Relaxed structures from a DFT study of W on Al's site in ScAl7N8 (Cm)

They can include metastable forms and reference structures, such as a clean host or a free molecule. Learned potentials proposed many of the starting structures, and made any amorphous part.

A periodic cell (Al27N32Sc4W, charge -1), relaxed in r2SCAN:
64
Lattice="-5.0116 6.3218 5.4805 5.0116 6.3218 -5.4805 -5.0257 6.3218 -5.484" pbc="T T T"
Al 0.014 11.077 -8.192
N -0.644 9.53 -7.439
Al -2.506 9.483 -7.33
Al -2.432 12.643 -7.289
N -0.533 12.638 -7.286
Sc -0.012 9.278 -5.487
N -3.024 9.455 -5.466
N 2.074 9.455 -5.478
N -2.927 12.64 -5.465
Al -4.981 15.847 -5.451
N -3.022 15.828 -5.467
Al -4.982 9.436 -5.447
Sc -5.004 12.643 -5.354
Al 2.547 7.887 -4.552
Al -2.416 11.052 -4.563
Al -2.412 14.229 -4.565
N -5.584 7.932 -4.497
Al -2.459 7.889 -4.48
N -5.606 10.902 -4.502
N -0.544 11.104 -4.541
N -5.609 14.384 -4.507
N -5.583 17.348 -4.494
N -0.652 7.79 -4.26
Al -4.948 10.933 -2.76
N -3.037 11.03 -2.761
Al 0.024 11.052 -2.774
N -3.037 14.254 -2.761
Al -4.946 14.353 -2.772
N -3.099 4.738 -2.683
N 1.957 4.766 -2.711
Al -4.997 7.877 -2.715
N -3.099 7.897 -2.684
N 1.955 7.873 -2.711
Al 0.055 4.775 -2.61
Al 0.053 7.869 -2.615
N -5.597 12.652 -2.166
N -5.657 9.42 -1.969
N -0.591 12.644 -1.97
Al -7.515 9.478 -1.851
Al -7.51 12.64 -1.934
Al -2.473 12.64 -1.874
N -0.511 3.138 -1.787
Al -2.424 3.161 -1.81
Al -2.484 6.319 -1.798
N -0.595 6.322 -1.779
Al -2.426 9.478 -1.811
N -0.511 9.505 -1.788
W -5.207 12.626 -0.316
N -7.822 12.641 -0.052
Al -4.97 6.324 0.032
N -3.018 6.32 0.045
N -2.94 9.508 -0.001
Sc -5.032 9.705 -0.02
Sc -9.946 12.64 -0.046
N -3.007 12.643 -0.038
Al -2.469 4.695 0.93
N -5.555 7.864 0.94
Al -2.473 7.947 0.926
Al -2.464 11.075 0.922
Al -7.475 11.071 0.999
N -5.67 11.186 1.231
N -3.087 4.73 2.735
Al -4.986 7.913 2.703
N -3.085 7.909 2.735

A periodic cell (Al27N32Sc4W, charge -1, atomic moments summing to 1.6 μB), relaxed in r2SCAN:
64
Lattice="-5.0116 6.3218 5.4805 5.0116 6.3218 -5.4805 -5.0257 6.3218 -5.484" pbc="T T T"
Al 0.015 11.063 -8.182
N -0.662 9.514 -7.434
Al -2.527 9.479 -7.322
Al -2.45 12.642 -7.296
N -0.545 12.642 -7.294
Al -2.526 15.804 -7.322
Sc -0.007 9.304 -5.491
Al -4.986 9.456 -5.454
N -3.036 9.458 -5.464
N 2.077 9.461 -5.47
N -2.935 12.642 -5.47
Al -4.985 15.829 -5.455
N -3.035 15.826 -5.464
N 2.166 6.32 -5.439
Sc -5.011 12.642 -5.385
Al -2.432 11.053 -4.563
Al -2.431 14.23 -4.563
Al -2.498 7.868 -4.494
Al 2.579 7.918 -4.512
N -5.57 7.976 -4.475
N -5.616 10.919 -4.509
N -0.56 11.107 -4.544
N -5.616 14.366 -4.51
N -5.57 17.308 -4.474
N -0.666 7.774 -4.327
Al -4.972 10.969 -2.763
N -3.055 11.029 -2.759
Al 0.005 11.056 -2.775
Al -4.972 14.316 -2.765
N -3.056 14.255 -2.758
N -3.1 4.735 -2.68
Al 0.024 4.775 -2.655
N 1.933 4.757 -2.705
Al -4.996 7.898 -2.702
N -3.1 7.905 -2.68
Al 0.024 7.864 -2.655
N 1.933 7.883 -2.705
N -5.683 12.643 -2.141
N -5.674 9.447 -1.954
N -0.621 12.642 -1.993
Al -7.576 12.642 -1.904
Al -2.518 12.641 -1.854
N -0.525 3.144 -1.8
Al -2.435 3.158 -1.809
Al -2.498 6.32 -1.799
N -0.614 6.32 -1.814
Al -2.434 9.482 -1.81
N -0.524 9.496 -1.8
W -4.977 12.64 -0.329
Al -4.984 6.321 0.028
N -3.032 6.32 0.042
N -2.934 9.501 0.01
Sc -5.019 9.66 -0.012
N -7.954 12.642 -0.041
Sc -0.028 12.642 -0.033
Al -2.475 4.706 0.936
N -5.571 7.856 0.936
Al -2.475 7.934 0.935
Al -2.433 11.044 0.968
Al -7.51 11.095 0.987
N -5.678 11.188 1.154
N -3.109 4.727 2.735
Al -5.006 7.907 2.705
N -3.109 7.913 2.735

A periodic cell (Al27N32Sc4W, charge -3), relaxed in r2SCAN:
64
Lattice="-5.0116 6.3218 5.4805 5.0116 6.3218 -5.4805 -5.0257 6.3218 -5.484" pbc="T T T"
Al 0.01 11.019 -8.154
N -0.663 9.46 -7.389
Al -2.535 9.448 -7.293
Al -2.451 12.642 -7.301
N -0.55 12.642 -7.301
W 0.639 6.324 -5.465
Sc 0.063 9.244 -5.477
N -3.093 9.468 -5.478
N 2.154 9.535 -5.473
N -2.912 12.643 -5.473
N -3.091 15.818 -5.478
N 2.546 6.318 -5.413
Al -5.013 9.503 -5.44
Sc -4.986 12.642 -5.417
Al -5.011 15.781 -5.44
Al -2.424 11.023 -4.587
N -0.549 11.085 -4.568
Al -2.424 14.262 -4.586
Al -2.582 7.852 -4.526
Al 2.593 7.998 -4.476
N -5.595 10.98 -4.461
N -5.595 14.304 -4.462
N -0.78 7.82 -4.379
N -5.562 8.05 -4.43
N -5.561 17.233 -4.429
N -3.047 10.994 -2.804
Al -0.001 11.056 -2.783
N -3.046 14.291 -2.804
N -3.121 4.741 -2.668
N 1.934 4.73 -2.672
Al 0 4.792 -2.739
Al 0 7.848 -2.737
Al -5.001 7.943 -2.674
N -3.122 7.9 -2.666
N 1.934 7.911 -2.672
Al -4.988 11.093 -2.654
Al -4.987 14.19 -2.653
N -5.734 12.641 -1.972
N -0.641 12.643 -2.046
N -0.623 6.32 -1.851
N -5.674 9.501 -1.908
Al -2.553 12.643 -1.928
Al -2.427 3.175 -1.829
N -0.526 3.16 -1.812
Al -2.511 6.32 -1.807
Al -7.546 9.514 -1.813
Al -2.427 9.467 -1.829
N -0.526 9.482 -1.811
Al -7.55 12.642 -1.805
Al -4.991 6.32 0.029
N -3.037 6.32 0.042
N -2.858 9.427 0.007
Sc -4.948 9.717 0.004
N -8.147 12.643 -0.008
Sc -0.221 12.642 -0.013
N -5.561 7.877 0.911
Al -2.449 4.751 0.97
Al -2.448 7.889 0.971
Al -2.417 10.962 1.006
Al -7.59 11.113 0.953
N -5.787 11.147 1.098
N -3.126 4.738 2.749
Al -5.013 7.908 2.696
N -3.126 7.902 2.75

A periodic cell (Al27N32Sc4W, charge -3, atomic moments summing to 1.4 μB), relaxed in r2SCAN:
64
Lattice="-5.0116 6.3218 5.4805 5.0116 6.3218 -5.4805 -5.0257 6.3218 -5.484" pbc="T T T"
Al -0.002 11.024 -8.155
N -0.659 9.471 -7.371
Al -2.529 9.473 -7.304
Al -2.452 12.644 -7.317
N -0.553 12.642 -7.295
Al -2.528 15.813 -7.304
Sc 0.086 9.224 -5.459
N -3.093 9.481 -5.475
N 2.18 9.561 -5.493
N -2.896 12.643 -5.477
N -3.088 15.806 -5.473
Al -5.026 9.496 -5.424
Sc -4.965 12.643 -5.41
Al -5.019 15.789 -5.422
Al 2.533 7.959 -4.573
Al -2.414 11.028 -4.578
N -0.542 11.082 -4.554
Al -2.413 14.255 -4.577
Al -2.608 7.849 -4.521
N -5.59 8.048 -4.423
N -5.582 10.992 -4.445
N -5.582 14.295 -4.446
N -5.585 17.235 -4.421
N -0.803 7.778 -4.345
N -3.035 11.023 -2.777
Al 0.037 11.053 -2.786
N -3.035 14.26 -2.777
N -3.129 4.736 -2.667
Al -0.017 4.771 -2.702
N 1.913 4.754 -2.713
Al -5.015 7.937 -2.677
N -3.131 7.906 -2.666
Al -0.017 7.869 -2.701
N 1.913 7.89 -2.709
Al -4.972 11.064 -2.65
Al -4.972 14.219 -2.645
N -0.576 12.642 -2.067
N -5.669 9.492 -1.893
N -5.69 12.641 -1.93
Al -2.454 12.641 -1.928
N -0.518 3.147 -1.808
Al -2.424 3.173 -1.828
Al -2.52 6.321 -1.802
N -0.628 6.32 -1.833
Al -2.426 9.469 -1.825
N -0.519 9.493 -1.804
Al -7.552 12.642 -1.795
Al -4.991 6.319 0.036
N -3.036 6.321 0.048
N -2.841 9.406 -0.008
Sc -4.934 9.732 0.021
N -8.156 12.643 -0.011
W -4.572 12.646 -0.027
N -2.462 12.636 -0.037
Sc -0.254 12.642 -0.011
N -5.553 7.879 0.926
Al -2.469 11 0.912
Al -2.437 4.753 0.962
Al -2.437 7.89 0.962
Al -7.618 11.117 0.96
N -5.81 11.189 1.131
N -3.088 4.734 2.749
Al -4.974 7.909 2.695
N -3.087 7.907 2.75

A periodic cell (Al27N32Sc4W, charge -2, atomic moments summing to 0.8 μB), relaxed in r2SCAN:
64
Lattice="-5.0116 6.3218 5.4805 5.0116 6.3218 -5.4805 -5.0257 6.3218 -5.484" pbc="T T T"
Al 0.025 11.076 -8.19
N -0.648 9.533 -7.457
Al -2.504 9.476 -7.328
Al -2.434 12.642 -7.284
N -0.53 12.642 -7.284
N 2.114 6.32 -5.464
Sc -0.007 9.253 -5.511
N 2.082 9.445 -5.475
N -3.024 9.457 -5.468
N -2.93 12.642 -5.46
N -3.024 15.827 -5.468
Al -4.976 9.434 -5.448
Al -4.975 15.851 -5.449
Sc -5.01 12.642 -5.322
Al -2.41 11.051 -4.563
N -0.542 11.1 -4.557
Al -2.409 14.232 -4.564
N -5.558 7.942 -4.484
Al -2.448 7.889 -4.488
Al 2.568 7.877 -4.537
N -5.606 10.884 -4.509
N -5.606 14.401 -4.509
N -5.559 17.342 -4.484
N -0.65 7.832 -4.249
N -3.038 11.028 -2.766
Al 0.004 11.05 -2.784
Al -4.956 14.318 -2.752
N -3.038 14.257 -2.767
N -3.09 4.744 -2.677
N 1.962 4.763 -2.694
Al -4.986 7.887 -2.709
N -3.09 7.896 -2.678
N 1.961 7.877 -2.695
Al -4.956 10.967 -2.75
Al 0.059 4.769 -2.614
Al 0.058 7.87 -2.615
N -5.686 12.643 -2.262
N -5.66 9.429 -1.976
Al -7.537 12.642 -1.963
N -0.612 12.642 -1.99
N -0.513 3.133 -1.78
Al -2.424 3.154 -1.809
Al -2.469 6.32 -1.794
N -0.583 6.32 -1.766
Al -7.515 9.486 -1.848
Al -2.424 9.485 -1.81
N -0.512 9.507 -1.781
Al -2.524 12.642 -1.826
W -5.25 12.638 -0.34
Sc -9.981 12.642 -0.058
N -7.836 12.642 -0.062
Al -4.964 6.32 0.032
N -3.009 6.32 0.049
N -2.929 9.518 0.005
Sc -5.018 9.711 -0.031
Al -2.465 4.683 0.933
N -5.554 7.862 0.923
Al -2.465 7.958 0.932
Al -2.444 11.086 0.944
Al -7.46 11.073 0.993
N -5.662 11.128 1.234
N -3.116 4.716 2.725
Al -5.008 7.912 2.696
N -3.116 7.925 2.724

A periodic cell (Al27N32Sc4W, charge -2, atomic moments summing to 2.2 μB), relaxed in r2SCAN:
64
Lattice="-5.0116 6.3218 5.4805 5.0116 6.3218 -5.4805 -5.0257 6.3218 -5.484" pbc="T T T"
Al 0.016 11.034 -8.18
N -0.673 9.492 -7.425
Al -2.536 9.466 -7.332
Al -2.453 12.633 -7.326
N -0.548 12.633 -7.313
Al -2.536 15.8 -7.331
Sc 0.029 9.27 -5.509
N -3.053 9.46 -5.485
N 2.122 9.49 -5.481
N -2.915 12.633 -5.494
N -3.053 15.807 -5.485
N 2.362 6.312 -5.445
Al -4.986 9.478 -5.447
Sc -4.989 12.633 -5.403
Al -4.987 15.788 -5.447
Al -2.414 11.034 -4.587
N -0.546 11.091 -4.565
Al -2.415 14.233 -4.587
Al -2.548 7.846 -4.519
Al 2.602 7.947 -4.532
N -5.555 8.015 -4.46
N -5.592 10.945 -4.478
N -5.592 14.32 -4.478
N -5.555 17.252 -4.46
N -0.722 7.776 -4.363
N -3.035 11.011 -2.79
Al 0.012 11.046 -2.794
N -3.035 14.254 -2.79
N -3.108 4.726 -2.679
N 1.917 4.746 -2.737
Al -0.005 4.763 -2.695
Al -4.996 7.91 -2.699
N -3.108 7.896 -2.679
Al -0.004 7.86 -2.696
N 1.917 7.877 -2.737
Al -4.97 11.02 -2.685
Al -4.97 14.246 -2.685
N -5.711 12.633 -2.043
N -0.609 12.633 -2.039
N -5.684 9.453 -1.945
Al -2.504 12.633 -1.897
N -0.519 3.14 -1.808
Al -2.428 3.152 -1.827
Al -2.501 6.311 -1.809
N -0.615 6.311 -1.838
Al -2.427 9.47 -1.828
N -0.518 9.482 -1.809
Al -7.575 12.633 -1.849
W -4.763 12.632 -0.222
Al -4.982 6.311 0.019
N -3.026 6.311 0.034
N -2.889 9.454 -0.002
Sc -4.982 9.674 -0.029
N -8.091 12.634 -0.025
Sc -0.179 12.633 -0.032
Al -2.451 4.719 0.946
N -5.558 7.854 0.915
Al -2.45 7.904 0.946
Al -2.411 10.997 0.948
Al -7.561 11.098 0.961
N -5.735 11.167 1.117
N -3.109 4.725 2.734
Al -4.999 7.898 2.687
N -3.109 7.898 2.734

A periodic cell (Al27N32Sc4W, atomic moments summing to 0.9 μB), relaxed in r2SCAN:
64
Lattice="-5.0116 6.3218 5.4805 5.0116 6.3218 -5.4805 -5.0257 6.3218 -5.484" pbc="T T T"
Al 0.018 11.058 -8.178
N -0.643 9.497 -7.415
Al -2.515 9.48 -7.324
Al -2.441 12.642 -7.307
N -0.541 12.642 -7.299
Sc -0.015 9.324 -5.466
Al -4.98 9.465 -5.46
N -3.032 9.464 -5.468
N 2.076 9.476 -5.479
N -2.92 12.642 -5.476
Al -4.98 15.819 -5.459
N -3.032 15.819 -5.468
Sc -4.993 12.642 -5.409
Al -2.427 11.051 -4.567
Al -2.427 14.232 -4.567
Al -2.529 7.862 -4.499
N -5.574 7.986 -4.476
Al 2.59 7.951 -4.528
N -5.608 10.937 -4.508
N -0.553 11.109 -4.531
N -5.608 14.346 -4.508
N -5.574 17.298 -4.476
N -0.693 7.734 -4.34
Al -4.969 10.966 -2.776
N -3.057 11.037 -2.751
Al 0.05 11.055 -2.774
N -3.057 14.246 -2.751
Al -4.968 14.318 -2.776
N -3.102 4.733 -2.685
Al 0.019 4.778 -2.659
N 1.934 4.759 -2.73
Al -4.994 7.904 -2.698
N -3.102 7.908 -2.684
Al 0.019 7.862 -2.659
N 1.934 7.882 -2.729
N -5.553 12.642 -1.993
Al -2.422 12.642 -1.956
N -0.573 12.642 -2.001
N -5.655 9.465 -1.934
Al -7.516 12.642 -1.862
N -0.516 3.145 -1.814
Al -2.432 3.166 -1.816
Al -2.503 6.32 -1.805
N -0.613 6.32 -1.826
Al -7.526 9.482 -1.843
Al -2.431 9.474 -1.816
N -0.515 9.495 -1.813
W -4.848 12.642 -0.164
Al -4.98 6.321 0.024
N -3.031 6.32 0.036
N -2.935 9.487 0.002
Sc -5.026 9.638 0.014
N -7.988 12.642 -0.032
N -2.843 12.642 -0.049
Sc -0.029 12.642 -0.028
Al -2.468 4.721 0.93
N -5.564 7.854 0.95
Al -2.468 7.92 0.93
Al -2.421 11.012 0.952
Al -7.54 11.1 0.981
N -5.704 11.228 1.14
N -3.062 4.742 2.744
Al -4.962 7.907 2.707
N -3.062 7.898 2.744

A periodic cell (Al27N32Sc4W, atomic moments summing to 2.4 μB), relaxed in r2SCAN:
64
Lattice="-5.0116 6.3218 5.4805 5.0116 6.3218 -5.4805 -5.0257 6.3218 -5.484" pbc="T T T"
Al 0.009 11.069 -8.215
N -0.657 9.516 -7.467
Al -2.522 9.481 -7.334
Al -2.444 12.64 -7.295
N -0.536 12.644 -7.292
W -0.197 6.435 -5.547
Sc 0.002 9.419 -5.526
Al -5.01 9.454 -5.474
N -3.059 9.48 -5.477
N 2.078 9.463 -5.486
N -2.965 12.639 -5.479
N -3.035 15.813 -5.464
Sc -5.039 12.637 -5.428
Al -4.996 15.834 -5.445
Al -2.454 11.069 -4.553
N -5.589 7.943 -4.507
Al 2.545 7.891 -4.546
Al -2.512 7.953 -4.478
N -5.623 10.919 -4.526
N -0.581 11.134 -4.513
Al -2.47 14.202 -4.545
N -5.607 14.356 -4.509
N -5.59 17.351 -4.512
N -0.674 7.936 -4.297
Al -4.967 10.985 -2.801
N -3.089 4.736 -2.713
Al 0.055 4.751 -2.671
N 1.946 4.762 -2.716
Al -5.015 7.904 -2.72
N -3.117 7.915 -2.687
N 1.95 7.886 -2.711
N -3.067 11.035 -2.74
Al 0.003 11.06 -2.75
N -3.062 14.241 -2.74
Al -4.971 14.278 -2.746
Al 0.052 7.901 -2.632
N -5.592 12.611 -2.097
N -0.616 6.314 -1.886
N -5.649 9.481 -1.94
Al -7.473 12.634 -1.929
N -0.624 12.634 -1.923
N -0.525 3.14 -1.822
Al -2.437 3.152 -1.824
Al -2.505 6.323 -1.823
Al -7.529 9.489 -1.844
Al -2.439 9.484 -1.809
N -0.528 9.498 -1.781
Al -2.521 12.641 -1.839
Al -4.978 6.302 0.028
N -3.024 6.318 0.028
Sc -5.012 9.464 0.003
N -2.948 9.492 0.011
Sc -9.912 12.643 -0.034
N -3.042 12.63 0.008
N -7.764 12.659 -0.022
Al -2.478 4.703 0.933
Al -2.458 7.926 0.941
Al -2.465 11.065 0.944
N -5.603 7.791 0.979
Al -7.473 11.041 0.979
N -5.603 11.084 1.078
N -3.104 4.734 2.743
Al -5 7.876 2.737
N -3.096 7.894 2.745

A periodic cell (Al27N32Sc4W, charge +2, atomic moments summing to 0.9 μB), relaxed in r2SCAN:
64
Lattice="-5.0116 6.3218 5.4805 5.0116 6.3218 -5.4805 -5.0257 6.3218 -5.484" pbc="T T T"
Al 0.008 11.062 -8.208
N -0.63 9.483 -7.411
Al -2.517 9.477 -7.325
Al -2.439 12.642 -7.298
N -0.531 12.642 -7.294
N 1.881 6.32 -5.476
Al -5.002 9.466 -5.468
N -3.042 9.48 -5.469
Sc -0.002 9.527 -5.48
N 2.056 9.476 -5.482
N -2.973 12.642 -5.487
Al -5.002 15.818 -5.467
N -3.041 15.805 -5.469
Al -2.475 11.086 -4.551
Al -2.475 14.199 -4.551
Al -2.521 7.937 -4.506
Al 2.555 7.929 -4.533
N -5.599 7.955 -4.509
N -5.615 10.945 -4.511
N -0.593 11.165 -4.489
N -5.615 14.339 -4.511
N -5.599 17.329 -4.509
N -0.612 7.837 -4.422
Al -4.96 10.974 -2.794
Al -4.96 14.31 -2.794
N -3.093 4.726 -2.719
Al 0.067 4.745 -2.652
N 1.953 4.753 -2.725
Al -5.004 7.901 -2.727
N -3.093 7.914 -2.718
Al 0.067 7.895 -2.652
N 1.953 7.888 -2.725
N -3.074 11.045 -2.733
Al 0.015 11.079 -2.731
N -3.074 14.239 -2.733
N -0.622 6.32 -1.938
N -5.641 9.479 -1.93
Al -7.501 12.642 -1.904
N -5.547 12.642 -1.931
Al -2.504 12.642 -1.875
N -0.627 12.642 -1.899
Al -2.441 3.159 -1.823
N -0.527 3.153 -1.821
Al -2.514 6.32 -1.836
Al -7.527 9.485 -1.844
Al -2.441 9.481 -1.823
N -0.526 9.487 -1.821
Al -4.976 6.32 0.026
N -3.025 6.32 0.017
Sc -0.019 6.32 0.014
Sc -5.013 9.435 0.001
N -2.956 9.486 -0.001
Sc -9.928 12.642 -0.012
N -7.784 12.642 -0.017
W -5.158 12.642 -0.026
Al -2.469 4.724 0.937
Al -2.469 7.916 0.937
Al -2.457 11.033 0.947
N -5.604 7.797 0.992
Al -7.532 11.025 0.974
N -5.623 11.126 1.058
Al -4.996 7.884 2.75
N -3.083 4.749 2.752
N -3.083 7.891 2.752

A periodic cell (Al27N32Sc4W, charge -5), relaxed in r2SCAN:
64
Lattice="-5.0116 6.3218 5.4805 5.0116 6.3218 -5.4805 -5.0257 6.3218 -5.484" pbc="T T T"
Al -0.005 11.008 -8.164
N -0.676 9.477 -7.378
Al -2.537 9.461 -7.323
Al -2.451 12.642 -7.341
N -0.549 12.642 -7.314
Al -2.537 15.824 -7.323
N -3.176 6.321 -5.466
Sc 0.119 9.215 -5.496
N -3.095 9.471 -5.501
N 2.219 9.592 -5.492
N -2.882 12.642 -5.505
N -3.094 15.814 -5.501
N 2.57 6.32 -5.434
Al -5.022 9.525 -5.401
Sc -4.953 12.642 -5.378
Al -5.022 15.759 -5.401
Al 2.534 7.966 -4.596
Al -2.382 11.014 -4.616
N -0.52 11.093 -4.591
Al -2.383 14.271 -4.616
Al -2.602 7.854 -4.527
N -5.576 8.073 -4.421
N -5.544 11.009 -4.387
N -5.545 14.275 -4.387
N -5.576 17.212 -4.422
N -0.8 7.82 -4.346
N -2.947 10.963 -2.848
Al -0.029 11.053 -2.797
N -2.947 14.321 -2.848
N -3.131 4.749 -2.663
Al -0.017 4.772 -2.708
N 1.909 4.75 -2.726
N -3.131 7.892 -2.663
Al -0.017 7.869 -2.708
N 1.909 7.891 -2.726
Al -5.016 7.954 -2.683
Al -4.89 11.151 -2.465
Al -4.89 14.134 -2.465
N -0.626 12.642 -2.056
N -5.883 12.642 -1.961
N -5.688 9.486 -1.897
Al -2.607 12.642 -1.878
Al -2.409 3.18 -1.84
N -0.511 3.168 -1.796
Al -2.508 6.32 -1.797
N -0.619 6.32 -1.827
Al -2.409 9.46 -1.84
N -0.51 9.473 -1.796
Al -7.661 12.642 -1.797
W -4.59 12.642 -0.094
Al -4.965 6.321 0.02
N -2.793 9.371 -0.012
Sc -4.893 9.747 -0.016
Sc -0.313 12.642 -0.005
N -3.009 6.32 0.055
N -5.532 7.869 0.89
Al -2.477 10.996 0.885
Al -2.399 4.761 0.996
Al -2.4 7.88 0.996
Al -7.614 11.109 0.954
N -5.811 11.143 1.134
N -3.156 4.723 2.739
Al -5.041 7.91 2.683
N -3.157 7.918 2.739

A periodic cell (Al27N32Sc4W, charge -5, atomic moments summing to 1.2 μB), relaxed in r2SCAN:
64
Lattice="-5.0116 6.3218 5.4805 5.0116 6.3218 -5.4805 -5.0257 6.3218 -5.484" pbc="T T T"
Al -0.016 10.994 -8.168
N -0.655 9.437 -7.381
Al -2.524 9.439 -7.299
Al -2.429 12.633 -7.311
N -0.537 12.633 -7.309
W 0.494 6.329 -5.465
Sc 0.116 9.196 -5.483
Al -5.048 9.513 -5.454
N -3.124 9.473 -5.498
N 2.223 9.553 -5.507
N -2.89 12.635 -5.48
Al -5.047 15.753 -5.454
N -3.123 15.794 -5.498
Sc -4.964 12.632 -5.446
Al -2.403 11.005 -4.606
N -0.53 11.074 -4.601
Al -2.403 14.264 -4.604
Al -2.66 7.85 -4.549
Al 2.523 7.929 -4.545
N -0.878 7.837 -4.403
N -5.572 8.064 -4.437
N -5.563 11.001 -4.44
N -5.563 14.264 -4.442
N -5.573 17.202 -4.436
Al 0.051 4.839 -2.838
Al 0.049 7.785 -2.834
N -2.997 10.972 -2.825
Al -0.007 11.036 -2.811
N -2.997 14.293 -2.822
N -3.149 4.737 -2.677
N 1.982 4.722 -2.66
Al -5.028 7.949 -2.688
N -3.15 7.884 -2.676
N 1.98 7.9 -2.662
Al -4.94 11.116 -2.593
Al -4.941 14.148 -2.596
N -0.615 12.634 -2.093
N -5.816 12.633 -1.977
Al -2.397 3.186 -1.859
N -0.5 3.183 -1.855
N -0.626 6.31 -1.876
Al -2.399 9.436 -1.86
N -0.502 9.442 -1.854
N -5.667 9.505 -1.901
Al -2.57 12.631 -1.879
Al -2.51 6.31 -1.83
Al -7.536 9.503 -1.82
Al -7.616 12.632 -1.817
Al -4.971 6.313 0.015
N -3.017 6.309 0.033
N -2.784 9.384 -0.027
Sc -4.888 9.753 -0.006
N -8.202 12.633 -0.027
N -2.408 12.63 0.01
Sc -0.31 12.633 -0.028
N -5.542 7.874 0.88
Al -2.491 11.009 0.937
Al -7.668 11.096 0.93
Al -2.416 4.742 0.964
Al -2.415 7.875 0.965
N -5.885 11.116 1.071
N -3.131 4.715 2.727
Al -5.018 7.91 2.67
N -3.131 7.906 2.728

A periodic cell (Al27N32Sc4W, charge -4, atomic moments summing to 0.6 μB), relaxed in r2SCAN:
64
Lattice="-5.0116 6.3218 5.4805 5.0116 6.3218 -5.4805 -5.0257 6.3218 -5.484" pbc="T T T"
Al -0.017 11.015 -8.151
N -0.658 9.453 -7.372
Al -2.526 9.459 -7.287
Al -2.445 12.642 -7.299
N -0.549 12.642 -7.288
Sc 0.101 9.219 -5.469
N -3.113 9.477 -5.473
N 2.195 9.561 -5.492
N -2.898 12.642 -5.463
N -3.113 15.808 -5.473
W 0.494 6.32 -5.406
Al -5.037 9.503 -5.438
Sc -4.97 12.642 -5.417
Al -5.037 15.781 -5.438
Al -2.411 11.019 -4.58
N -0.539 11.081 -4.568
Al -2.412 14.266 -4.581
Al -2.629 7.855 -4.523
Al 2.519 7.947 -4.546
N -0.843 7.842 -4.36
N -5.583 8.054 -4.423
N -5.574 10.988 -4.446
N -5.574 14.297 -4.446
N -5.583 17.231 -4.423
Al 0.028 4.822 -2.769
Al 0.028 7.819 -2.769
N -3.03 11.009 -2.783
Al 0.024 11.045 -2.791
N -3.03 14.276 -2.784
N -3.148 4.743 -2.66
N 1.958 4.734 -2.664
Al -5.028 7.947 -2.671
N -3.148 7.898 -2.66
N 1.958 7.907 -2.664
Al -4.973 11.088 -2.639
Al -4.973 14.197 -2.639
N -0.587 12.642 -2.075
N -5.722 12.642 -1.967
N -5.67 9.51 -1.892
Al -2.485 12.642 -1.919
Al -2.408 3.189 -1.835
N -0.505 3.176 -1.825
Al -2.517 6.321 -1.807
N -0.63 6.321 -1.841
Al -7.538 9.505 -1.807
Al -2.408 9.452 -1.835
N -0.505 9.465 -1.825
Al -7.551 12.642 -1.8
Al -4.984 6.32 0.039
N -2.817 9.402 -0.012
Sc -4.91 9.743 0.012
N -8.169 12.643 -0.012
N -2.457 12.642 -0.031
Sc -0.277 12.642 -0.014
N -3.028 6.321 0.051
N -5.55 7.882 0.913
Al -2.492 11.015 0.934
Al -2.426 4.75 0.972
Al -2.426 7.891 0.972
Al -7.641 11.108 0.957
N -5.855 11.12 1.121
Al -4.988 7.918 2.689
N -3.103 4.733 2.751
N -3.103 7.908 2.751

A periodic cell (Al27N32Sc4W, charge -4, atomic moments summing to 2.1 μB), relaxed in r2SCAN:
64
Lattice="-5.0116 6.3218 5.4805 5.0116 6.3218 -5.4805 -5.0257 6.3218 -5.484" pbc="T T T"
Al -0.022 11.018 -8.151
N -0.645 9.452 -7.362
Al -2.515 9.457 -7.278
Al -2.438 12.642 -7.289
N -0.546 12.642 -7.282
N -3.117 9.483 -5.466
N 2.201 9.559 -5.494
N -2.896 12.642 -5.453
N -3.116 15.801 -5.466
W 0.447 6.321 -5.383
Sc 0.1 9.213 -5.448
Al -5.048 9.497 -5.439
Sc -4.967 12.642 -5.432
Al -5.048 15.787 -5.439
Al 2.487 7.925 -4.552
Al -2.416 11.021 -4.573
N -0.54 11.08 -4.56
Al -2.415 14.264 -4.573
Al -2.66 7.852 -4.525
N -5.575 10.995 -4.451
N -5.575 14.289 -4.451
N -0.874 7.814 -4.366
N -5.6 8.05 -4.42
N -5.6 17.234 -4.42
Al 0.042 4.83 -2.784
Al 0.042 7.811 -2.784
N -3.032 11.022 -2.772
Al 0.044 11.043 -2.791
N -3.032 14.263 -2.772
N -3.152 4.738 -2.66
Al -5.034 7.944 -2.671
N -3.152 7.903 -2.66
Al -4.969 11.078 -2.653
Al -4.969 14.207 -2.652
N 1.973 4.731 -2.645
N 1.973 7.91 -2.645
N -0.559 12.642 -2.094
N -5.656 9.511 -1.882
N -5.691 12.642 -1.947
Al -2.44 12.642 -1.936
Al -2.409 3.186 -1.833
N -0.503 3.172 -1.835
Al -2.52 6.321 -1.811
N -0.633 6.32 -1.848
Al -7.526 9.506 -1.797
Al -2.409 9.455 -1.833
N -0.503 9.469 -1.835
Al -7.543 12.642 -1.795
N -2.429 12.642 -0.083
Al -4.984 6.32 0.04
N -2.81 9.404 -0.013
Sc -4.911 9.75 0.032
N -8.182 12.643 -0.021
Sc -0.286 12.642 -0.019
N -3.031 6.321 0.051
N -5.552 7.883 0.92
Al -2.524 11.037 0.929
Al -2.427 4.749 0.964
Al -2.427 7.892 0.964
Al -7.671 11.111 0.955
N -5.885 11.149 1.114
N -3.082 4.733 2.749
Al -4.968 7.92 2.689
N -3.082 7.908 2.75
